Relaxed crystal structures

Cs2PtCl4 (P4/mmm), relaxed in r2SCAN+rVV10:
{"group": "P4/mmm", "cell": {"a": 7.273, "c": 4.704}, "sites": [["Cs", "2e", 0, 0.5, 0.5], ["Pt", "1a", 0, 0, 0], ["Cl", "4j", 0.2251, 0.2251, 0]]}

Cs3NaCl2 (P-3m1), relaxed in r2SCAN+rVV10:
{"group": "P-3m1", "cell": {"a": 4.848, "c": 15.292}, "sites": [["Na", "1a", 0, 0, 0], ["Cs", "2d", "1/3", "2/3", 0.2327], ["Cl", "2d", "2/3", "1/3", 0.3665], ["Cs", "1b", 0, 0, 0.5]]}

Cs4NaCl3 (Pm-3m), relaxed in r2SCAN+rVV10:
{"group": "Pm-3m", "cell": {"a": 7.228}, "sites": [["Na", "1a", 0, 0, 0], ["Cl", "3c", 0, 0.5, 0.5], ["Cs", "3d", 0.5, 0, 0], ["Cs", "1b", 0.5, 0.5, 0.5]]}

Cs4ZnSbCl3 (P3m1), relaxed in r2SCAN+rVV10:
{"group": "P3m1", "cell": {"a": 4.627, "c": 18.808}, "sites": [["Zn", "1b", "1/3", "2/3", 0.004], ["Sb", "1c", "2/3", "1/3", 1.0037], ["Cs", "1a", 0, 0, 0.1621], ["Cl", "1b", "1/3", "2/3", 0.2757], ["Cs", "1c", "2/3", "1/3", 0.3898], ["Cl", "1a", 0, 0, 0.5037], ["Cs", "1b", "1/3", "2/3", 0.6177], ["Cl", "1c", "2/3", "1/3", 0.7317], ["Cs", "1a", 0, 0, 0.8454]]}

Cs4BiZnCl3 (P3m1), relaxed in r2SCAN+rVV10:
{"group": "P3m1", "cell": {"a": 4.736, "c": 18.541}, "sites": [["Zn", "1b", "1/3", "2/3", 0.005], ["Bi", "1c", "2/3", "1/3", 1.0047], ["Cs", "1a", 0, 0, 0.1669], ["Cl", "1b", "1/3", "2/3", 0.2792], ["Cs", "1c", "2/3", "1/3", 0.3919], ["Cl", "1a", 0, 0, 0.5045], ["Cs", "1b", "1/3", "2/3", 0.6172], ["Cl", "1c", "2/3", "1/3", 0.7298], ["Cs", "1a", 0, 0, 0.8425]]}

Cs4ZnSbCl3 (P4/nmm), relaxed in r2SCAN+rVV10:
{"group": "P4/nmm", "origin": 2, "cell": {"a": 4.85, "c": 29.693}, "sites": [["Zn", "2a", 0.75, 0.25, 0], ["Sb", "2c", 0.25, 0.25, 0.0482], ["Cs", "2c", 0.25, 0.25, 0.9033], ["Cl", "2c", 0.25, 0.25, 0.7881], ["Cs", "2c", 0.25, 0.25, 0.205], ["Cl", "2c", 0.25, 0.25, 0.3227], ["Cs", "2c", 0.25, 0.25, 0.6737], ["Cl", "2c", 0.25, 0.25, 0.5571], ["Cs", "2c", 0.25, 0.25, 0.4406]]}

Cs4BiMgCl3 (P4/nmm), relaxed in r2SCAN+rVV10:
{"group": "P4/nmm", "origin": 2, "cell": {"a": 4.929, "c": 30.299}, "sites": [["Mg", "2a", 0.75, 0.25, 0], ["Bi", "2c", 0.25, 0.25, 0.0558], ["Cs", "2c", 0.25, 0.25, 0.894], ["Cl", "2c", 0.25, 0.25, 0.7815], ["Cs", "2c", 0.25, 0.25, 0.2121], ["Cl", "2c", 0.25, 0.25, 0.327], ["Cs", "2c", 0.25, 0.25, 0.6697], ["Cl", "2c", 0.25, 0.25, 0.5559], ["Cs", "2c", 0.25, 0.25, 0.4421]]}

CsBa3GeCl3 (Pm-3m), relaxed in r2SCAN:
{"group": "Pm-3m", "cell": {"a": 6.669}, "sites": [["Ge", "1a", 0, 0, 0], ["Cl", "3c", 0, 0.5, 0.5], ["Ba", "3d", 0.5, 0, 0], ["Cs", "1b", 0.5, 0.5, 0.5]]}

CsSr3GeCl3 (Pm-3m), relaxed in r2SCAN:
{"group": "Pm-3m", "cell": {"a": 6.422}, "sites": [["Ge", "1a", 0, 0, 0], ["Cl", "3c", 0, 0.5, 0.5], ["Sr", "3d", 0.5, 0, 0], ["Cs", "1b", 0.5, 0.5, 0.5]]}

CsBa3SiCl3 (Pm-3m), relaxed in r2SCAN:
{"group": "Pm-3m", "cell": {"a": 6.663}, "sites": [["Si", "1a", 0, 0, 0], ["Cl", "3c", 0, 0.5, 0.5], ["Ba", "3d", 0.5, 0, 0], ["Cs", "1b", 0.5, 0.5, 0.5]]}

Cs3Ba6Ge2Cl7 (P-31m), relaxed in r2SCAN:
{"group": "P-31m", "cell": {"a": 8.284, "c": 11.791}, "sites": [["Ge", "2c", "1/3", "2/3", 0], ["Cl", "1a", 0, 0, 0], ["Ba", "6k", 0.3502, 0, 0.1504], ["Cl", "6k", 0.6716, 0, 0.3212], ["Cs", "1b", 0, 0, 0.5], ["Cs", "2d", "1/3", "2/3", 0.5]]}

Cs3Ba6Ge2Cl7 (P-31m), relaxed in r2SCAN+rVV10:
{"group": "P-31m", "cell": {"a": 8.213, "c": 11.637}, "sites": [["Ge", "2c", "1/3", "2/3", 0], ["Cl", "1a", 0, 0, 0], ["Ba", "6k", 0.348, 0, 0.1523], ["Cl", "6k", 0.672, 0, 0.3214], ["Cs", "1b", 0, 0, 0.5], ["Cs", "2d", "1/3", "2/3", 0.5]]}
